Relaxed structures: P4/mbm Mo3B2(100) on Pa-3 MgSe2(110)

6 cells of Mo3B2(100) on 2 of MgSe2(110), with [001] along [001]; the film is strained by +2.5% and +1.0% in the plane and −0.9% along its normal. The learned potential PET-MAD placed the film on the substrate, for up to three pairs of terminations. DFT then relaxed up to 6 Å on each side of the interface, with the rest of the substrate held and the rest of the film rigid, and the same atoms of each slab alone.

The strained slab of P4/mbm Mo3B2(100) alone (48 B and 72 Mo atoms), relaxed in r2SCAN+rVV10:
120
Lattice="6.4411 0 0 0 18.2182 0 0 0 24" pbc="T T F"
B 1.444 2.159 6.524
B 4.664 2.159 6.524
B 1.444 8.231 6.524
B 4.664 8.231 6.524
B 1.444 14.304 6.524
B 4.664 14.304 6.524
Mo 3.055 0.591 6.872
Mo 6.275 0.591 6.871
Mo 3.054 6.664 6.871
Mo 6.275 6.664 6.871
Mo 3.054 12.737 6.871
Mo 6.275 12.737 6.871
Mo 3.054 3.518 7.556
Mo 6.275 3.518 7.556
Mo 3.054 9.591 7.556
Mo 6.275 9.591 7.556
Mo 3.054 15.664 7.556
Mo 6.275 15.664 7.556
B 1.444 5.228 7.876
B 4.664 5.228 7.876
B 1.444 11.301 7.876
B 4.664 11.301 7.876
B 1.444 17.374 7.876
B 4.664 17.374 7.876
Mo 1.444 1.511 8.676
Mo 4.664 1.511 8.676
Mo 1.444 7.583 8.676
Mo 4.664 7.583 8.676
Mo 1.444 13.656 8.676
Mo 4.664 13.656 8.676
B 1.444 3.893 9.225
B 4.664 3.893 9.225
B 1.444 9.965 9.225
B 4.664 9.965 9.225
B 1.444 16.038 9.225
B 4.665 16.038 9.225
Mo 3.054 5.588 9.686
Mo 6.274 5.588 9.686
Mo 3.054 11.661 9.686
Mo 6.275 11.661 9.686
Mo 3.054 17.734 9.686
Mo 6.274 17.734 9.686
Mo 3.054 2.615 10.595
Mo 6.275 2.615 10.595
Mo 3.054 8.687 10.595
Mo 6.275 8.687 10.595
Mo 3.054 14.76 10.595
Mo 6.275 14.76 10.595
B 1.444 0.837 10.932
B 4.665 0.837 10.932
B 1.444 6.91 10.932
B 4.665 6.91 10.932
B 1.444 12.983 10.932
B 4.665 12.983 10.932
Mo 1.444 4.559 11.609
Mo 4.664 4.559 11.609
Mo 1.444 10.632 11.609
Mo 4.664 10.632 11.609
Mo 1.444 16.704 11.609
Mo 4.664 16.704 11.609
B 1.444 2.204 12.279
B 4.664 2.204 12.279
B 1.444 8.277 12.279
B 4.664 8.277 12.279
B 1.444 14.349 12.279
B 4.664 14.349 12.279
Mo 3.055 0.471 12.631
Mo 6.276 0.471 12.631
Mo 3.055 6.544 12.631
Mo 6.276 6.544 12.631
Mo 3.055 12.617 12.631
Mo 6.276 12.617 12.631
Mo 3.052 3.521 13.549
Mo 6.272 3.521 13.549
Mo 3.052 9.594 13.549
Mo 6.272 9.594 13.549
Mo 3.052 15.667 13.549
Mo 6.272 15.667 13.549
B 1.443 5.23 13.889
B 4.663 5.23 13.889
B 1.443 11.302 13.889
B 4.663 11.302 13.889
B 1.443 17.375 13.889
B 4.663 17.375 13.889
Mo 1.443 1.516 14.571
Mo 4.663 1.516 14.571
Mo 1.443 7.589 14.571
Mo 4.663 7.589 14.571
Mo 1.443 13.661 14.571
Mo 4.663 13.661 14.571
B 1.441 3.822 15.289
B 4.662 3.822 15.289
B 1.441 9.894 15.289
B 4.662 9.894 15.289
B 1.441 15.967 15.289
B 4.662 15.967 15.289
Mo 3.051 5.542 15.644
Mo 6.272 5.542 15.644
Mo 3.051 11.615 15.644
Mo 6.272 11.615 15.644
Mo 3.051 17.688 15.644
Mo 6.272 17.688 15.644
Mo 3.058 2.518 16.421
Mo 6.279 2.518 16.421
Mo 3.058 8.591 16.421
Mo 6.279 8.591 16.421
Mo 3.058 14.664 16.421
Mo 6.279 14.664 16.421
B 1.439 0.76 16.776
B 4.659 0.76 16.776
B 1.439 6.833 16.776
B 4.659 6.833 16.776
B 1.439 12.905 16.776
B 4.659 12.905 16.776
Mo 1.437 4.696 17.452
Mo 4.658 4.696 17.452
Mo 1.437 10.768 17.452
Mo 4.658 10.768 17.452
Mo 1.437 16.841 17.452
Mo 4.658 16.841 17.452
